Relaxed structures: P63/mmc Cr2AlC(0001) on Fm-3m Cu(111)

3 cells of Cr2AlC(0001) on 4 of Cu(111), with [01-10] along [10-1]; the film is strained by +3.2% and +3.2% in the plane and −2.6% along its normal. The learned potential PET-MAD placed the film on the substrate, for up to three pairs of terminations. DFT then relaxed up to 6 Å on each side of the interface, with the rest of the substrate held and the rest of the film rigid, and the same atoms of each slab alone.

The interface (6 Al, 6 C, 12 Cr and 24 Cu atoms), relaxed in r2SCAN+rVV10:
48
Lattice="5.0479 0 0 -2.5239 4.3716 0 0 0 35.84" pbc="T T F"
Cu 1.262 0.724 6.582
Cu 3.787 0.724 6.582
Cu 0.001 2.909 6.582
Cu 2.525 2.909 6.582
Cu 0 1.452 8.61
Cu 2.524 1.452 8.61
Cu -1.262 3.638 8.61
Cu 1.262 3.638 8.61
Cu 0.005 0.002 10.642
Cu 2.529 0.002 10.642
Cu -1.257 2.188 10.642
Cu 1.267 2.188 10.642
Cu 1.273 0.718 12.687
Cu 3.794 0.73 12.687
Cu 0.021 2.909 12.686
Cu 2.54 2.912 12.689
Cu 0.021 1.447 14.735
Cu 2.513 1.446 14.74
Cu -1.218 3.608 14.74
Cu 1.297 3.665 14.739
Cu 3.749 2.059 16.79
Cu 1.216 2.29 16.785
Cu -2.364 4.359 16.788
Cu 0.027 4.364 16.834
Cr 4.144 0.005 18.954
Cr 1.746 1.385 18.955
Cr -0.782 2.978 18.959
C 0.832 0.001 19.937
C 3.402 1.488 19.948
C 0.878 2.89 19.937
Cr 2.546 0.002 21.017
Cr 0.022 1.459 20.972
Cr 2.545 2.917 20.97
Al 4.239 0.001 23.045
Al 1.697 1.469 23.045
Al -0.828 2.905 23.044
Cr 2.545 0.003 25.091
Cr 0.021 1.461 25.091
Cr 2.545 2.918 25.091
C 0.861 0.004 26.14
C 3.385 1.461 26.14
C 0.861 2.918 26.14
Cr 4.228 0.003 27.157
Cr 1.704 1.461 27.157
Cr -0.82 2.918 27.157
Al 2.553 0.011 29.278
Al 0.029 1.468 29.278
Al 2.553 2.925 29.278

The strained slab of P63/mmc Cr2AlC(0001) alone (6 Al, 6 C and 12 Cr atoms), relaxed in r2SCAN+rVV10:
24
Lattice="5.0479 0 0 -2.5239 4.3716 0 0 0 24" pbc="T T F"
Cr 1.691 1.454 6.851
Cr -0.833 2.911 6.851
Cr 1.691 4.368 6.851
C 3.374 1.456 7.811
C 0.851 2.914 7.811
C -1.673 4.371 7.811
Cr 2.535 0.003 8.87
Cr 0.011 1.46 8.87
Cr 2.535 2.917 8.87
Al 1.691 1.456 10.923
Al -0.833 2.913 10.923
Al 1.691 4.37 10.923
Cr 0.009 1.457 12.972
Cr 2.533 2.914 12.972
Cr 0.009 4.371 12.972
C 0.849 0 14.02
C 3.373 1.457 14.02
C 0.849 2.914 14.02
Cr 1.692 1.457 15.038
Cr -0.832 2.914 15.038
Cr 1.692 4.371 15.038
Al 2.541 0.007 17.159
Al 0.017 1.464 17.159
Al 2.541 2.921 17.159

The interface (6 Al, 6 C, 12 Cr and 24 Cu atoms), relaxed in r2SCAN+rVV10:
48
Lattice="5.0479 0 0 -2.5239 4.3716 0 0 0 35.84" pbc="T T F"
Cu 1.262 0.724 6.641
Cu 3.787 0.724 6.641
Cu 0.001 2.909 6.641
Cu 2.525 2.909 6.641
Cu 0 1.452 8.668
Cu 2.524 1.452 8.668
Cu -1.262 3.638 8.668
Cu 1.262 3.638 8.668
Cu 0.005 0.002 10.701
Cu 2.529 0.002 10.701
Cu -1.257 2.188 10.701
Cu 1.267 2.188 10.701
Cu 1.286 0.733 12.747
Cu 0.015 2.907 12.744
Cu 3.801 0.724 12.763
Cu 2.535 2.915 12.756
Cu 0.039 1.438 14.8
Cu 2.562 1.473 14.83
Cu 1.255 3.617 14.82
Cu -1.234 3.653 14.778
Cu -1.137 2.217 16.835
Cu 2.505 4.313 16.81
Cu 2.534 0.058 16.907
Cu 1.318 2.15 17.025
Al 0.582 0.554 19.049
Al 3.016 1.949 19.052
Al 0.545 3.41 19.061
Cr 3.908 0.518 21.078
Cr 1.379 1.978 21.093
Cr -1.146 3.432 21.079
C 2.222 0.519 22.107
C -0.303 1.976 22.109
C 2.221 3.434 22.109
Cr 0.537 0.515 23.145
Cr 3.066 1.975 23.145
Cr 0.535 3.437 23.145
Al 3.904 0.518 25.192
Al 1.38 1.976 25.192
Al -1.144 3.433 25.192
Cr 0.54 0.524 27.259
Cr 3.064 1.981 27.259
Cr 0.54 3.438 27.259
C 2.22 0.523 28.323
C -0.304 1.98 28.323
C 2.22 3.438 28.323
Cr 3.903 0.521 29.262
Cr 1.379 1.978 29.262
Cr -1.145 3.436 29.262

The strained slab of P63/mmc Cr2AlC(0001) alone (6 Al, 6 C and 12 Cr atoms), relaxed in r2SCAN+rVV10:
24
Lattice="5.0479 0 0 -2.5239 4.3716 0 0 0 24" pbc="T T F"
Al 0.535 0.525 6.934
Al 3.059 1.982 6.934
Al 0.535 3.439 6.934
Cr 3.9 0.523 8.971
Cr 1.376 1.981 8.971
Cr -1.148 3.438 8.971
C 2.217 0.524 10.005
C -0.307 1.981 10.005
C 2.217 3.438 10.005
Cr 0.534 0.523 11.039
Cr 3.058 1.981 11.039
Cr 0.534 3.438 11.039
Al 3.9 0.523 13.087
Al 1.376 1.98 13.087
Al -1.148 3.438 13.087
Cr 0.536 0.529 15.154
Cr 3.06 1.986 15.154
Cr 0.536 3.443 15.154
C 2.216 0.528 16.218
C -0.308 1.985 16.218
C 2.216 3.442 16.218
Cr 3.899 0.526 17.157
Cr 1.375 1.983 17.157
Cr -1.149 3.44 17.157
